Relaxed surfaces of Sb4Se3 (R-3m)

Miller indices refer to the conventional cell with roughly a = 4.1 Å, c = 39.8 Å. A slab's termination, or an adsorbate's site, needn't be the most stable one. Unless it was free, the lattice is the bulk crystal's, which may come from another functional.

A (0001) slab (4 Sb and 3 Se atoms), relaxed in r2SCAN+rVV10 with the first 3 atoms held:
7
Lattice="4.1195 0 0 -2.0598 3.5676 0 0 0 25.1778" pbc="T T F"
Se 2.06 1.189 11.376
Sb 0 0 12.887
Se 0 2.378 14.707
Sb 0 0 7.141
Sb 0 2.378 8.737
Sb 2.06 1.189 16.563
Se 0 0 18.046

A (1 0 -1 10) slab (16 Sb and 12 Se atoms), relaxed in r2SCAN+rVV10 with the first 12 atoms held:
28
Lattice="4.1195 0 0 0 18.0202 0 0 0 24.8428" pbc="T T F"
Se 0 4.072 10.67
Sb 2.06 2.152 10.774
Se 0 0 11.081
Sb 2.06 15.868 11.389
Se 0 13.948 11.492
Sb 2.06 11.179 12.342
Sb 0 9.196 12.501
Se 2.06 6.427 13.35
Sb 0 4.507 13.454
Se 2.06 2.354 13.762
Sb 0 0.202 14.069
Se 2.06 16.302 14.173
Sb 0 6.904 7.794
Se 2.06 1.763 8.196
Sb 0 17.773 8.318
Se 2.06 15.802 8.516
Se 2.06 11.719 8.918
Sb 0 13.476 8.858
Sb 0 9.284 9.422
Sb 2.06 6.933 9.804
Sb 0 13.442 15.039
Sb 2.06 11.091 15.421
Se 0 8.656 15.925
Sb 2.06 6.898 15.985
Se 0 4.573 16.327
Sb 2.06 2.601 16.525
Se 0 0.592 16.646
Sb 2.06 13.47 17.049

A (10-17) slab (16 Sb and 12 Se atoms), relaxed in r2SCAN+rVV10 with the first 7 atoms held:
28
Lattice="4.1195 0 0 -2.0598 15.8935 0 0 0 26.4655" pbc="T T F"
Se 0 13.679 13.026
Sb 0 8.825 13.218
Sb 2.06 15.589 13.247
Se 2.06 1.869 13.307
Sb 0 4.042 13.367
Sb 2.06 10.806 13.396
Se 2.06 5.952 13.589
Se 0.001 13.653 7.238
Sb 2.061 15.623 7.223
Se 2.061 1.811 7.284
Sb 0.001 4.776 7.304
Sb 2.06 6.761 7.492
Se 2.062 11.413 9.704
Sb 2.061 1.992 9.84
Se 0 3.981 9.825
Sb 0.001 13.129 9.792
Se 2.061 15.732 9.848
Sb 2.061 6.854 10.334
Sb 0.001 8.849 10.335
Sb 0 13.109 15.771
Se 2.059 15.724 15.936
Sb 2.06 1.813 16.055
Se 0 3.861 16.145
Sb 2.059 11.14 16.18
Sb 2.059 6.271 16.364
Se 0.001 7.967 16.577
Se 2.06 2.153 19.052
Sb 0.001 3.822 19.101

A (10-14) slab (32 Sb and 24 Se atoms), relaxed in r2SCAN+rVV10 with the first 20 atoms held:
56
Lattice="8.239 0 0 0 14.3504 0 0 0 27.7436" pbc="T T F"
Sb 2.06 2.111 11.543
Sb 6.179 2.111 11.543
Se 0 3.931 12.164
Se 4.12 3.931 12.164
Sb 2.06 6.817 12.411
Sb 6.179 6.817 12.411
Sb 0 8.716 13.004
Sb 4.12 8.716 13.004
Se 2.06 11.602 13.251
Se 6.179 11.602 13.251
Sb 0 13.422 13.872
Sb 4.12 13.422 13.872
Se 2.06 1.183 14.391
Se 6.179 1.183 14.391
Sb 0 3.294 14.909
Sb 4.12 3.294 14.909
Se 2.06 5.114 15.53
Se 6.179 5.114 15.53
Sb 0 8 15.777
Sb 4.12 8 15.777
Sb 0 11.157 7.423
Se 1.927 12.845 7.625
Se 6.312 12.845 7.625
Sb 0 0.53 8.204
Sb 4.12 0.826 8.276
Se 2.123 2.44 8.712
Se 6.116 2.44 8.712
Sb 4.12 5.07 9.376
Sb 0 5.082 9.472
Sb 2.064 7.033 9.59
Sb 6.175 7.033 9.59
Se 0 10.308 9.988
Se 4.12 10.378 9.976
Sb 2.163 12.069 10.528
Sb 6.076 12.069 10.528
Se 0 0.021 10.965
Se 4.12 14.291 11.135
Sb 2.056 9.934 16.276
Sb 6.183 9.934 16.276
Se 4.12 12.697 17.171
Se 0 12.727 17.329
Sb 2.034 0.355 17.473
Sb 6.205 0.355 17.473
Se 0 2.421 17.505
Se 4.12 2.428 17.752
Sb 2.053 4.787 18.243
Sb 6.186 4.787 18.243
Se 0 6.422 18.763
Se 4.12 6.407 18.791
Sb 2.076 9.555 19.099
Sb 6.163 9.555 19.099
Sb 4.12 11.522 19.544
Sb 0 11.454 19.665
Se 2.059 0.268 20.083
Se 6.18 0.268 20.083
Sb 4.12 1.783 20.414
